Relaxed crystal structures

Sc4CSb2 (I4/mmm), relaxed in r2SCAN+rVV10:
{"group": "I4/mmm", "cell": {"a": 4.426, "c": 14.815}, "sites": [["Sc", "4c", 0, 0.5, 0], ["Sc", "4e", 0, 0, 0.1548], ["C", "2a", 0, 0, 0], ["Sb", "4e", 0, 0, 0.3554]]}

CaScSb (I4/mmm), relaxed in r2SCAN+rVV10:
{"group": "I4/mmm", "cell": {"a": 4.506, "c": 16.161}, "sites": [["Ca", "4e", 0, 0, 0.1716], ["Sc", "4c", 0, 0.5, 0], ["Sb", "4e", 0, 0, 0.3712]]}

Sc5Sb4Se (I4/m), relaxed in r2SCAN+rVV10:
{"group": "I4/m", "cell": {"a": 9.131, "c": 5.792}, "sites": [["Se", "2a", 0, 0, 0], ["Sc", "2b", 0, 0, 0.5], ["Sc", "8h", 0.2921, 0.1, 0], ["Sb", "8h", 0.1991, 0.4033, 0]]}

CaScSb (P4/nmm), relaxed in r2SCAN+rVV10:
{"group": "P4/nmm", "origin": 2, "cell": {"a": 4.453, "c": 8.175}, "sites": [["Sc", "2a", 0.75, 0.25, 0], ["Ca", "2c", 0.25, 0.25, 0.6541], ["Sb", "2c", 0.25, 0.25, 0.2544]]}
